Relaxed structures from a DFT study of V on Mo's site at the coherent twin boundary on (112) in Mo (Im-3m)

They can include metastable forms and reference structures, such as a clean host or a free molecule. Learned potentials proposed many of the starting structures, and made any amorphous part.

A guest at one site (Mo167V), relaxed in r2SCAN with the slip held:
168
Lattice="0 -8.9119 0 8.1861 4.4559 0 0 0 36.1514" pbc="T T T"
Mo 0.909 -6.684 1.239
Mo 3.639 -6.684 1.239
Mo 0.91 -2.228 1.239
Mo 3.638 -2.228 1.238
Mo 6.366 -2.228 1.238
Mo 6.366 2.228 1.238
Mo 0 -4.456 2.526
Mo 2.728 -4.456 2.525
Mo 5.458 -4.455 2.526
Mo 0 0 2.526
Mo 2.728 0 2.525
Mo 5.458 -0.001 2.526
Mo 1.825 -6.684 3.816
Mo 1.825 -2.228 3.818
Mo 4.553 -2.228 3.818
Mo 7.285 -2.228 3.82
Mo 4.553 2.228 3.817
Mo 7.283 2.228 3.816
Mo 0.92 -4.455 5.096
Mo 3.649 -4.457 5.095
Mo 6.378 -4.455 5.096
Mo 0.92 -0.001 5.096
Mo 3.649 0.001 5.095
Mo 6.378 -0.001 5.096
Mo 0 -6.684 6.396
Mo 2.715 -6.684 6.388
Mo 2.72 -2.228 6.386
Mo 5.451 -2.228 6.38
Mo 5.453 2.228 6.383
Mo 8.18 2.228 6.383
Mo 1.817 -4.467 7.639
Mo 4.55 -4.456 7.634
Mo 7.287 -4.448 7.638
Mo 1.817 0.011 7.639
Mo 4.55 0 7.634
Mo 7.287 -0.008 7.638
V 0.909 -6.684 8.986
Mo 3.602 -6.684 8.986
Mo 0.894 -2.228 8.986
Mo 3.635 -2.228 8.986
Mo 6.375 -2.228 8.986
Mo 6.351 2.228 8.986
Mo 1.817 -4.467 10.333
Mo 4.55 -4.456 10.338
Mo 7.287 -4.448 10.333
Mo 1.817 0.011 10.333
Mo 4.55 0 10.338
Mo 7.287 -0.008 10.333
Mo 0 -6.684 11.576
Mo 2.715 -6.684 11.584
Mo 2.72 -2.228 11.586
Mo 5.451 -2.228 11.592
Mo 5.453 2.228 11.589
Mo 8.18 2.228 11.589
Mo 0.92 -4.455 12.876
Mo 3.649 -4.457 12.877
Mo 6.378 -4.455 12.876
Mo 0.92 -0.001 12.876
Mo 3.649 0.001 12.877
Mo 6.378 -0.001 12.876
Mo 1.825 -6.684 14.156
Mo 1.825 -2.228 14.154
Mo 4.553 -2.228 14.154
Mo 7.285 -2.228 14.152
Mo 4.553 2.228 14.155
Mo 7.283 2.228 14.156
Mo 0 -4.456 15.446
Mo 2.728 -4.456 15.447
Mo 5.458 -4.455 15.446
Mo 0 0 15.446
Mo 2.728 0 15.447
Mo 5.458 -0.001 15.446
Mo 0.909 -6.684 16.733
Mo 3.639 -6.684 16.733
Mo 0.91 -2.228 16.733
Mo 3.638 -2.228 16.734
Mo 6.366 -2.228 16.734
Mo 6.366 2.228 16.734
Mo 1.819 -4.456 18.019
Mo 4.548 -4.456 18.019
Mo 7.277 -4.456 18.019
Mo 1.819 0 18.019
Mo 4.548 0 18.019
Mo 7.277 0 18.019
Mo 0 -6.684 19.304
Mo 2.729 -6.684 19.304
Mo 0 -2.228 19.304
Mo 2.729 -2.228 19.304
Mo 5.458 -2.228 19.304
Mo 5.458 2.228 19.304
Mo 0.91 -4.456 20.591
Mo 3.639 -4.456 20.591
Mo 6.368 -4.456 20.591
Mo 0.91 0 20.591
Mo 3.639 0 20.591
Mo 6.368 0 20.591
Mo 1.814 -6.684 21.883
Mo 1.814 -2.228 21.882
Mo 4.542 -2.228 21.883
Mo 7.271 -2.228 21.882
Mo 4.543 2.228 21.882
Mo 7.271 2.228 21.883
Mo 2.719 -4.456 23.162
Mo 5.447 -4.456 23.162
Mo 8.176 -4.456 23.162
Mo 2.719 0 23.162
Mo 5.447 0 23.162
Mo 8.176 0 23.162
Mo 0.915 -2.228 24.45
Mo 3.644 -2.228 24.45
Mo 0.915 -6.684 24.45
Mo 3.644 -6.684 24.45
Mo 6.373 -2.228 24.45
Mo 6.372 2.228 24.45
Mo 1.814 -4.456 25.704
Mo 4.543 -4.456 25.705
Mo 7.271 -4.456 25.704
Mo 1.814 0 25.704
Mo 4.543 0 25.705
Mo 7.271 0 25.704
Mo 0.011 -6.684 27.062
Mo 2.739 -6.684 27.062
Mo 0.01 -2.228 27.062
Mo 2.739 -2.228 27.062
Mo 5.468 -2.228 27.062
Mo 5.468 2.228 27.062
Mo 1.814 -4.456 28.419
Mo 4.543 -4.456 28.419
Mo 7.271 -4.456 28.419
Mo 1.814 0 28.419
Mo 4.543 0 28.419
Mo 7.271 0 28.419
Mo 0.915 -6.684 29.673
Mo 3.644 -6.684 29.673
Mo 0.915 -2.228 29.673
Mo 3.644 -2.228 29.674
Mo 6.373 -2.228 29.673
Mo 6.372 2.228 29.673
Mo 2.719 -4.456 30.961
Mo 5.447 -4.456 30.961
Mo 8.176 -4.456 30.961
Mo 2.719 0 30.961
Mo 5.447 0 30.961
Mo 8.176 0 30.961
Mo 1.814 -6.684 32.241
Mo 1.814 -2.228 32.241
Mo 4.542 -2.228 32.241
Mo 7.271 -2.228 32.241
Mo 4.543 2.228 32.241
Mo 7.271 2.228 32.241
Mo 0.91 -4.456 33.532
Mo 3.639 -4.456 33.532
Mo 6.368 -4.456 33.532
Mo 0.91 0 33.532
Mo 3.639 0 33.532
Mo 6.368 0 33.532
Mo 0 -6.684 34.819
Mo 2.729 -6.684 34.819
Mo 0 -2.228 34.82
Mo 2.729 -2.228 34.819
Mo 5.458 -2.228 34.819
Mo 5.458 2.228 34.819
Mo 1.819 -4.456 36.105
Mo 4.548 -4.456 36.104
Mo 7.277 -4.456 36.105
Mo 1.819 0 36.105
Mo 4.548 0 36.104
Mo 7.277 0 36.105

A guest at one site (Mo167V), relaxed in r2SCAN with the slip held:
168
Lattice="0 -8.9119 0 8.1861 4.4559 0 0 0 36.1514" pbc="T T T"
Mo 0.909 -6.684 1.239
Mo 3.638 -6.684 1.239
Mo 0.909 -2.228 1.239
Mo 3.638 -2.228 1.239
Mo 6.367 -2.228 1.24
Mo 6.367 2.228 1.24
Mo 0 -4.456 2.526
Mo 2.728 -4.456 2.527
Mo 5.457 -4.456 2.528
Mo 0.003 0 2.53
Mo 2.729 0 2.524
Mo 5.457 0 2.526
Mo 1.826 -6.683 3.817
Mo 1.826 -2.229 3.817
Mo 4.554 -2.228 3.816
Mo 7.283 -2.228 3.817
Mo 4.554 2.228 3.816
Mo 7.283 2.228 3.817
Mo 0.919 -4.456 5.097
Mo 3.648 -4.456 5.101
Mo 6.378 -4.456 5.096
Mo 0.925 0 5.104
Mo 3.644 0 5.102
Mo 6.378 0 5.096
Mo 0.001 -6.692 6.385
Mo 2.719 -6.695 6.384
Mo 0.001 -2.22 6.385
Mo 2.719 -2.217 6.384
Mo 5.453 -2.229 6.382
Mo 5.453 2.229 6.382
Mo 1.823 -4.456 7.633
Mo 4.562 -4.456 7.63
Mo 7.31 -4.456 7.634
V 1.835 0 7.592
Mo 4.536 0 7.633
Mo 7.274 0 7.632
Mo 0.907 -6.697 8.976
Mo 3.619 -6.691 8.976
Mo 0.907 -2.215 8.976
Mo 3.619 -2.221 8.976
Mo 6.358 -2.23 8.986
Mo 6.358 2.23 8.986
Mo 1.82 -4.456 10.338
Mo 4.544 -4.456 10.341
Mo 7.271 -4.456 10.344
Mo 1.815 0 10.295
Mo 4.558 0 10.34
Mo 7.288 0 10.338
Mo 2.72 -6.688 11.588
Mo 2.72 -2.223 11.588
Mo 5.449 -2.227 11.591
Mo 8.179 -2.229 11.591
Mo 5.449 2.227 11.591
Mo 8.179 2.229 11.591
Mo 0.92 -4.456 12.878
Mo 3.645 -4.456 12.875
Mo 6.374 -4.456 12.88
Mo 0.92 0 12.868
Mo 3.644 0 12.869
Mo 6.378 0 12.879
Mo 1.824 -6.685 14.156
Mo 1.824 -2.227 14.156
Mo 4.552 -2.227 14.157
Mo 7.282 -2.229 14.155
Mo 4.552 2.227 14.157
Mo 7.282 2.229 14.155
Mo 0 -4.456 15.448
Mo 2.728 -4.456 15.448
Mo 5.456 -4.456 15.447
Mo 0 0 15.447
Mo 2.727 0 15.446
Mo 5.456 0 15.446
Mo 0.909 -6.684 16.734
Mo 3.638 -6.684 16.735
Mo 0.909 -2.228 16.734
Mo 3.638 -2.228 16.735
Mo 6.367 -2.228 16.735
Mo 6.367 2.228 16.735
Mo 1.82 -4.456 18.02
Mo 4.548 -4.456 18.02
Mo 7.277 -4.456 18.02
Mo 1.82 0 18.019
Mo 4.548 0 18.02
Mo 7.277 0 18.019
Mo 0.002 -6.684 19.305
Mo 2.73 -6.684 19.305
Mo 0.002 -2.228 19.305
Mo 2.73 -2.228 19.305
Mo 5.459 -2.228 19.304
Mo 5.459 2.228 19.304
Mo 0.911 -4.456 20.592
Mo 3.64 -4.456 20.592
Mo 6.369 -4.456 20.592
Mo 0.912 0 20.592
Mo 3.641 0 20.592
Mo 6.369 0 20.592
Mo 1.815 -6.684 21.883
Mo 1.815 -2.228 21.883
Mo 4.544 -2.228 21.883
Mo 7.272 -2.228 21.883
Mo 4.544 2.228 21.883
Mo 7.272 2.228 21.883
Mo 2.72 -4.456 23.163
Mo 5.449 -4.456 23.163
Mo 8.177 -4.456 23.163
Mo 2.72 0 23.163
Mo 5.449 0 23.163
Mo 8.177 0 23.163
Mo 0.916 -6.684 24.451
Mo 3.645 -6.684 24.451
Mo 0.916 -2.228 24.451
Mo 3.645 -2.228 24.451
Mo 6.374 -2.228 24.451
Mo 6.374 2.228 24.451
Mo 1.815 -4.456 25.705
Mo 4.544 -4.456 25.706
Mo 7.272 -4.456 25.705
Mo 1.815 0 25.705
Mo 4.544 0 25.705
Mo 7.272 0 25.705
Mo 0.01 -6.684 27.062
Mo 2.739 -6.684 27.063
Mo 0.01 -2.228 27.062
Mo 2.739 -2.228 27.063
Mo 5.467 -2.228 27.062
Mo 5.467 2.228 27.062
Mo 1.813 -4.456 28.419
Mo 4.542 -4.456 28.42
Mo 7.27 -4.456 28.42
Mo 1.813 0 28.42
Mo 4.542 0 28.42
Mo 7.27 0 28.42
Mo 0.914 -6.684 29.674
Mo 3.642 -6.684 29.674
Mo 0.914 -2.228 29.674
Mo 3.642 -2.228 29.674
Mo 6.371 -2.228 29.674
Mo 6.371 2.228 29.674
Mo 2.717 -4.456 30.962
Mo 5.446 -4.456 30.962
Mo 8.175 -4.456 30.962
Mo 2.717 0 30.962
Mo 5.446 0 30.962
Mo 8.175 0 30.962
Mo 1.813 -6.684 32.242
Mo 1.813 -2.228 32.242
Mo 4.542 -2.228 32.242
Mo 7.27 -2.228 32.241
Mo 4.542 2.228 32.242
Mo 7.27 2.228 32.241
Mo 0.909 -4.456 33.533
Mo 3.638 -4.456 33.533
Mo 6.367 -4.456 33.533
Mo 0.909 0 33.532
Mo 3.637 0 33.533
Mo 6.367 0 33.533
Mo 0 -6.684 34.82
Mo 2.728 -6.684 34.82
Mo 0 -2.228 34.82
Mo 2.728 -2.228 34.82
Mo 5.457 -2.228 34.82
Mo 5.457 2.228 34.82
Mo 1.819 -4.456 36.106
Mo 4.548 -4.456 36.106
Mo 7.276 -4.456 36.105
Mo 1.82 0 36.107
Mo 4.548 0 36.105
Mo 7.276 0 36.105

A guest at one site (Mo167V), relaxed in r2SCAN with the slip held:
168
Lattice="0 -8.9119 0 8.1861 4.4559 0 0 0 36.1514" pbc="T T T"
Mo 0.91 -6.684 1.239
Mo 3.638 -6.684 1.24
Mo 0.91 -2.228 1.24
Mo 3.639 -2.228 1.24
Mo 6.369 -2.228 1.242
Mo 6.368 2.228 1.239
Mo 0 -4.455 2.526
Mo 2.729 -4.457 2.525
Mo 5.458 -4.455 2.526
Mo 0 -0.001 2.526
Mo 2.729 0.001 2.525
Mo 5.458 -0.001 2.526
Mo 1.817 -6.684 3.824
Mo 1.822 -2.228 3.818
Mo 4.553 -2.228 3.816
Mo 7.288 -2.228 3.826
Mo 4.554 2.228 3.815
Mo 7.281 2.228 3.815
Mo 0.914 -4.465 5.094
Mo 3.646 -4.455 5.093
Mo 6.382 -4.447 5.097
Mo 0.914 0.009 5.094
Mo 3.646 -0.001 5.093
Mo 6.382 -0.009 5.097
Mo 2.703 -6.684 6.375
Mo 2.722 -2.228 6.377
Mo 5.462 -2.228 6.374
V 8.172 -2.228 6.366
Mo 5.444 2.228 6.376
Mo 8.176 2.228 6.377
Mo 1.81 -4.467 7.622
Mo 4.549 -4.457 7.627
Mo 7.282 -4.443 7.617
Mo 1.81 0.011 7.622
Mo 4.549 0.001 7.627
Mo 7.282 -0.013 7.617
Mo 0.894 -6.684 8.966
Mo 3.626 -6.684 8.981
Mo 0.9 -2.228 8.981
Mo 3.629 -2.228 8.98
Mo 6.366 -2.228 8.969
Mo 6.36 2.228 8.976
Mo 1.828 -4.454 10.338
Mo 4.556 -4.455 10.338
Mo 7.287 -4.456 10.335
Mo 1.828 -0.002 10.338
Mo 4.556 -0.001 10.338
Mo 7.287 0 10.335
Mo 2.722 -6.684 11.587
Mo 2.724 -2.228 11.591
Mo 5.454 -2.228 11.589
Mo 8.181 -2.228 11.589
Mo 5.454 2.228 11.588
Mo 8.181 2.228 11.589
Mo 0.921 -4.456 12.877
Mo 3.651 -4.456 12.878
Mo 6.379 -4.456 12.877
Mo 0.921 0 12.877
Mo 3.651 0 12.878
Mo 6.379 0 12.877
Mo 1.825 -6.684 14.157
Mo 1.825 -2.228 14.157
Mo 4.554 -2.228 14.157
Mo 7.283 -2.228 14.157
Mo 4.553 2.228 14.156
Mo 7.282 2.228 14.157
Mo -0.001 -4.456 15.449
Mo 2.728 -4.456 15.448
Mo 5.457 -4.456 15.449
Mo -0.001 0 15.449
Mo 2.728 0 15.448
Mo 5.457 0 15.449
Mo 0.909 -6.684 16.736
Mo 3.638 -6.684 16.736
Mo 0.909 -2.228 16.736
Mo 3.638 -2.228 16.736
Mo 6.366 -2.228 16.735
Mo 6.366 2.228 16.735
Mo 1.819 -4.456 18.021
Mo 4.547 -4.456 18.021
Mo 7.276 -4.456 18.021
Mo 1.819 0 18.021
Mo 4.547 0 18.021
Mo 7.276 0 18.021
Mo 0 -6.684 19.306
Mo 2.728 -6.684 19.306
Mo 0 -2.228 19.306
Mo 2.728 -2.228 19.306
Mo 5.457 -2.228 19.306
Mo 5.457 2.228 19.306
Mo 0.909 -4.456 20.593
Mo 3.638 -4.456 20.593
Mo 6.367 -4.456 20.593
Mo 0.909 0 20.593
Mo 3.638 0 20.593
Mo 6.367 0 20.593
Mo 1.813 -6.684 21.884
Mo 1.813 -2.228 21.884
Mo 4.541 -2.228 21.884
Mo 7.27 -2.228 21.884
Mo 4.541 2.228 21.884
Mo 7.27 2.228 21.884
Mo 2.717 -4.456 23.164
Mo 5.446 -4.456 23.164
Mo 8.175 -4.456 23.164
Mo 2.717 0 23.164
Mo 5.446 0 23.164
Mo 8.175 0 23.164
Mo 0.914 -6.684 24.452
Mo 3.643 -6.684 24.452
Mo 0.914 -2.228 24.452
Mo 3.643 -2.228 24.451
Mo 6.371 -2.228 24.451
Mo 6.371 2.228 24.451
Mo 1.813 -4.456 25.706
Mo 4.541 -4.456 25.706
Mo 7.27 -4.456 25.706
Mo 1.813 0 25.706
Mo 4.541 0 25.706
Mo 7.27 0 25.706
Mo 0.009 -6.684 27.063
Mo 2.738 -6.684 27.063
Mo 0.009 -2.228 27.063
Mo 2.738 -2.228 27.063
Mo 5.466 -2.228 27.063
Mo 5.467 2.228 27.063
Mo 1.815 -4.456 28.42
Mo 4.544 -4.456 28.42
Mo 7.272 -4.456 28.42
Mo 1.815 0 28.42
Mo 4.544 0 28.42
Mo 7.272 0 28.42
Mo 0.916 -6.684 29.675
Mo 3.645 -6.684 29.675
Mo 0.916 -2.228 29.675
Mo 3.645 -2.228 29.675
Mo 6.374 -2.228 29.675
Mo 6.374 2.228 29.675
Mo 2.72 -4.456 30.963
Mo 5.449 -4.456 30.962
Mo 8.178 -4.456 30.962
Mo 2.72 0 30.963
Mo 5.449 0 30.962
Mo 8.178 0 30.962
Mo 1.815 -6.684 32.242
Mo 1.815 -2.228 32.242
Mo 4.544 -2.228 32.242
Mo 7.273 -2.228 32.242
Mo 4.544 2.228 32.242
Mo 7.273 2.228 32.242
Mo 0.912 -4.456 33.533
Mo 3.641 -4.456 33.533
Mo 6.37 -4.456 33.533
Mo 0.912 0 33.533
Mo 3.641 0 33.533
Mo 6.37 0 33.533
Mo 0.002 -6.684 34.822
Mo 2.731 -6.684 34.821
Mo 0.002 -2.228 34.821
Mo 2.731 -2.228 34.821
Mo 5.459 -2.228 34.821
Mo 5.459 2.228 34.821
Mo 1.821 -4.456 36.106
Mo 4.55 -4.456 36.106
Mo 7.278 -4.455 36.106
Mo 1.821 0 36.106
Mo 4.55 0 36.106
Mo 7.278 -0.001 36.106

A guest at one site (Mo167V), relaxed in r2SCAN with the slip held:
168
Lattice="0 -8.9119 0 8.1861 4.4559 0 0 0 36.1514" pbc="T T T"
V 0.909 -6.684 1.231
Mo 3.624 -6.684 1.232
Mo 0.909 -2.228 1.233
Mo 3.64 -2.228 1.233
Mo 6.381 -2.228 1.232
Mo 6.363 2.228 1.232
Mo 0.003 -8.901 2.51
Mo 0.003 -4.466 2.51
Mo 2.721 -4.465 2.511
Mo 5.457 -4.456 2.516
Mo 2.721 0.009 2.511
Mo 5.457 0 2.516
Mo 1.818 -6.684 3.79
Mo 1.825 -2.228 3.803
Mo 4.552 -2.228 3.804
Mo 7.289 -2.228 3.793
Mo 4.552 2.228 3.803
Mo 7.283 2.228 3.801
Mo 0.919 -4.456 5.08
Mo 3.647 -4.456 5.081
Mo 6.377 -4.455 5.082
Mo 0.919 0 5.08
Mo 3.647 0 5.081
Mo 6.377 -0.001 5.082
Mo 2.721 -6.684 6.365
Mo 2.722 -2.228 6.369
Mo 5.452 -2.228 6.368
Mo 8.18 -2.228 6.367
Mo 5.452 2.228 6.368
Mo 8.18 2.228 6.368
Mo 1.824 -4.457 7.622
Mo 4.552 -4.456 7.623
Mo 7.282 -4.456 7.623
Mo 1.824 0.001 7.622
Mo 4.552 0 7.623
Mo 7.282 0 7.623
Mo 0.901 -6.684 8.98
Mo 3.629 -6.684 8.981
Mo 0.9 -2.228 8.98
Mo 3.629 -2.228 8.98
Mo 6.358 -2.228 8.98
Mo 6.357 2.228 8.981
Mo 1.824 -4.456 10.338
Mo 4.553 -4.456 10.338
Mo 7.282 -4.456 10.338
Mo 1.824 0 10.338
Mo 4.553 0 10.338
Mo 7.282 0 10.338
Mo 2.723 -6.684 11.592
Mo 2.723 -2.228 11.592
Mo 5.452 -2.228 11.592
Mo 8.181 -2.228 11.592
Mo 5.452 2.228 11.592
Mo 8.181 2.228 11.592
Mo 0.92 -4.456 12.879
Mo 3.649 -4.456 12.879
Mo 6.377 -4.456 12.88
Mo 0.92 0 12.879
Mo 3.649 0 12.879
Mo 6.377 0 12.88
Mo 1.825 -6.684 14.159
Mo 1.825 -2.228 14.159
Mo 4.553 -2.228 14.159
Mo 7.282 -2.228 14.159
Mo 4.553 2.228 14.159
Mo 7.282 2.228 14.159
Mo -0.001 -4.456 15.451
Mo 2.728 -4.456 15.451
Mo 5.457 -4.456 15.451
Mo -0.001 0 15.451
Mo 2.728 0 15.451
Mo 5.457 0 15.451
Mo 0.909 -6.684 16.738
Mo 3.638 -6.684 16.738
Mo 0.909 -2.228 16.738
Mo 3.638 -2.228 16.738
Mo 6.367 -2.228 16.738
Mo 6.367 2.228 16.738
Mo 1.819 -4.456 18.023
Mo 4.548 -4.456 18.023
Mo 7.277 -4.456 18.023
Mo 1.819 0 18.023
Mo 4.548 0 18.023
Mo 7.277 0 18.023
Mo 0 -6.684 19.308
Mo 2.729 -6.684 19.308
Mo 0 -2.228 19.308
Mo 2.729 -2.228 19.308
Mo 5.458 -2.228 19.308
Mo 5.458 2.228 19.308
Mo 0.91 -4.456 20.596
Mo 3.639 -4.456 20.596
Mo 6.368 -4.456 20.596
Mo 0.91 0 20.596
Mo 3.639 0 20.596
Mo 6.368 0 20.596
Mo 1.814 -6.684 21.887
Mo 1.814 -2.228 21.887
Mo 4.542 -2.228 21.887
Mo 7.271 -2.228 21.887
Mo 4.542 2.228 21.887
Mo 7.271 2.228 21.887
Mo 2.718 -4.456 23.167
Mo 5.447 -4.456 23.167
Mo 8.176 -4.456 23.167
Mo 2.718 0 23.167
Mo 5.447 0 23.167
Mo 8.176 0 23.167
Mo 0.915 -6.684 24.454
Mo 3.643 -6.684 24.454
Mo 0.915 -2.228 24.455
Mo 3.643 -2.228 24.455
Mo 6.372 -2.228 24.455
Mo 6.372 2.228 24.454
Mo 1.813 -4.456 25.709
Mo 4.542 -4.456 25.709
Mo 7.271 -4.456 25.709
Mo 1.813 0 25.709
Mo 4.542 0 25.709
Mo 7.271 0 25.709
Mo 0.009 -6.684 27.066
Mo 2.738 -6.684 27.066
Mo 0.009 -2.228 27.066
Mo 2.738 -2.228 27.066
Mo 5.467 -2.228 27.066
Mo 5.467 2.228 27.066
Mo 1.814 -4.456 28.424
Mo 4.543 -4.456 28.423
Mo 7.272 -4.456 28.423
Mo 1.814 0 28.424
Mo 4.543 0 28.423
Mo 7.272 0 28.423
Mo 0.915 -6.684 29.679
Mo 3.644 -6.684 29.678
Mo 0.916 -2.228 29.678
Mo 3.644 -2.228 29.678
Mo 6.372 -2.228 29.678
Mo 6.373 2.228 29.678
Mo 2.719 -4.456 30.965
Mo 5.449 -4.456 30.966
Mo 8.176 -4.455 30.966
Mo 2.719 0 30.965
Mo 5.449 0 30.966
Mo 8.176 -0.001 30.966
Mo 1.815 -6.684 32.245
Mo 1.814 -2.228 32.246
Mo 4.543 -2.228 32.246
Mo 7.273 -2.228 32.249
Mo 4.542 2.228 32.245
Mo 7.272 2.228 32.245
Mo 0.911 -4.456 33.537
Mo 3.639 -4.457 33.535
Mo 6.369 -4.456 33.536
Mo 0.911 0 33.537
Mo 3.639 0.001 33.535
Mo 6.369 0 33.536
Mo 0.006 -6.684 34.834
Mo 2.722 -6.684 34.831
Mo 0 -2.228 34.821
Mo 2.728 -2.228 34.824
Mo 5.459 -2.228 34.821
Mo 5.458 2.228 34.82
Mo 1.815 -4.466 36.109
Mo 4.547 -4.456 36.102
Mo 7.283 -4.447 36.108
Mo 1.815 0.011 36.109
Mo 4.547 0 36.102
Mo 7.283 -0.009 36.108

A guest at one site (Mo167V), relaxed in r2SCAN with the slip held:
168
Lattice="0 -8.9119 0 8.1861 4.4559 0 0 0 36.1514" pbc="T T T"
Mo 0.913 -6.694 1.223
Mo 3.631 -6.693 1.224
Mo 0.913 -2.218 1.223
Mo 3.631 -2.219 1.224
Mo 6.367 -2.228 1.229
Mo 6.367 2.228 1.229
Mo 0 -4.456 2.51
Mo 2.728 -4.456 2.513
Mo 5.456 -4.456 2.514
Mo 0.006 0 2.504
Mo 2.722 0 2.5
Mo 5.455 0 2.513
Mo 1.823 -6.684 3.801
Mo 1.823 -2.228 3.801
Mo 4.552 -2.228 3.802
Mo 7.281 -2.229 3.803
Mo 4.552 2.228 3.802
Mo 7.281 2.229 3.803
Mo 0.919 -4.456 5.081
Mo 3.647 -4.456 5.082
Mo 6.377 -4.456 5.081
Mo 0.919 0 5.081
Mo 3.646 0 5.078
Mo 6.377 0 5.081
Mo 2.722 -6.684 6.368
Mo 2.722 -2.228 6.368
Mo 5.45 -2.228 6.369
Mo 8.18 -2.228 6.369
Mo 5.45 2.228 6.369
Mo 8.18 2.228 6.369
Mo 1.824 -4.456 7.623
Mo 4.553 -4.456 7.624
Mo 7.281 -4.456 7.623
Mo 1.824 0 7.622
Mo 4.553 0 7.623
Mo 7.28 0 7.624
Mo 0.9 -6.684 8.981
Mo 3.629 -6.684 8.981
Mo 0.9 -2.228 8.981
Mo 3.629 -2.228 8.981
Mo 6.358 -2.228 8.981
Mo 6.358 2.228 8.981
Mo 1.825 -4.456 10.338
Mo 4.553 -4.456 10.338
Mo 7.282 -4.456 10.338
Mo 1.824 0 10.338
Mo 4.553 0 10.338
Mo 7.282 0 10.338
Mo 2.723 -6.684 11.592
Mo 2.723 -2.228 11.592
Mo 5.452 -2.228 11.593
Mo 8.181 -2.228 11.593
Mo 5.452 2.228 11.593
Mo 8.181 2.228 11.593
Mo 0.92 -4.456 12.88
Mo 3.648 -4.456 12.88
Mo 6.377 -4.456 12.88
Mo 0.92 0 12.88
Mo 3.648 0 12.88
Mo 6.377 0 12.88
Mo 1.824 -6.684 14.16
Mo 1.824 -2.228 14.16
Mo 4.553 -2.228 14.16
Mo 7.282 -2.228 14.16
Mo 4.553 2.228 14.16
Mo 7.282 2.228 14.16
Mo 2.728 -4.456 15.451
Mo 5.456 -4.456 15.451
Mo 2.728 0 15.451
Mo 5.457 0 15.451
Mo 8.185 0 15.451
Mo 8.185 4.456 15.451
Mo 0.909 -6.684 16.739
Mo 3.638 -6.684 16.739
Mo 0.909 -2.228 16.739
Mo 3.638 -2.228 16.739
Mo 6.367 -2.228 16.739
Mo 6.367 2.228 16.739
Mo 1.819 -4.456 18.024
Mo 4.548 -4.456 18.024
Mo 7.276 -4.456 18.024
Mo 1.819 0 18.024
Mo 4.548 0 18.024
Mo 7.277 0 18.024
Mo 0 -6.684 19.309
Mo 2.729 -6.684 19.309
Mo 0 -2.228 19.309
Mo 2.729 -2.228 19.309
Mo 5.458 -2.228 19.309
Mo 5.458 2.228 19.309
Mo 0.91 -4.456 20.596
Mo 3.639 -4.456 20.596
Mo 6.368 -4.456 20.596
Mo 0.91 0 20.596
Mo 3.639 0 20.596
Mo 6.368 0 20.596
Mo 1.814 -6.684 21.888
Mo 1.814 -2.228 21.888
Mo 4.543 -2.228 21.888
Mo 7.271 -2.228 21.888
Mo 4.543 2.228 21.888
Mo 7.271 2.228 21.888
Mo 2.719 -4.456 23.168
Mo 5.447 -4.456 23.168
Mo 8.176 -4.456 23.168
Mo 2.719 0 23.168
Mo 5.447 0 23.167
Mo 8.176 0 23.168
Mo 0.915 -6.684 24.455
Mo 3.644 -6.684 24.455
Mo 0.915 -2.228 24.455
Mo 3.644 -2.228 24.455
Mo 6.372 -2.228 24.455
Mo 6.372 2.228 24.455
Mo 1.814 -4.456 25.71
Mo 4.542 -4.456 25.71
Mo 7.271 -4.456 25.71
Mo 1.814 0 25.71
Mo 4.543 0 25.709
Mo 7.271 0 25.71
Mo 0.01 -6.684 27.067
Mo 2.738 -6.684 27.067
Mo 0.01 -2.228 27.067
Mo 2.738 -2.228 27.067
Mo 5.467 -2.228 27.066
Mo 5.467 2.228 27.066
Mo 1.815 -4.456 28.424
Mo 4.544 -4.456 28.424
Mo 7.272 -4.456 28.424
Mo 1.814 0 28.426
Mo 4.543 0 28.424
Mo 7.272 0 28.424
Mo 0.916 -6.684 29.679
Mo 3.644 -6.684 29.679
Mo 0.916 -2.228 29.679
Mo 3.644 -2.228 29.679
Mo 6.374 -2.228 29.679
Mo 6.374 2.228 29.679
Mo 2.72 -4.456 30.967
Mo 5.448 -4.456 30.967
Mo 8.178 -4.456 30.97
Mo 2.72 0 30.967
Mo 5.447 0 30.966
Mo 8.177 0 30.966
Mo 1.815 -6.684 32.247
Mo 1.815 -2.228 32.247
Mo 4.543 -2.227 32.245
Mo 7.272 -2.228 32.246
Mo 4.543 2.227 32.245
Mo 7.272 2.228 32.246
Mo 0.91 -4.456 33.535
Mo 3.638 -4.456 33.538
Mo 6.369 -4.456 33.535
Mo 0.916 0 33.548
Mo 3.632 0 33.544
Mo 6.369 0 33.534
Mo 0.008 -6.693 34.823
Mo 2.725 -6.694 34.824
Mo 0.008 -2.219 34.823
Mo 2.725 -2.218 34.824
Mo 5.457 -2.228 34.818
Mo 5.457 2.228 34.818
Mo 1.819 -4.456 36.1
Mo 4.551 -4.456 36.1
Mo 7.291 -4.456 36.1
V 1.819 0 36.1
Mo 4.533 0 36.099
Mo 7.274 0 36.099
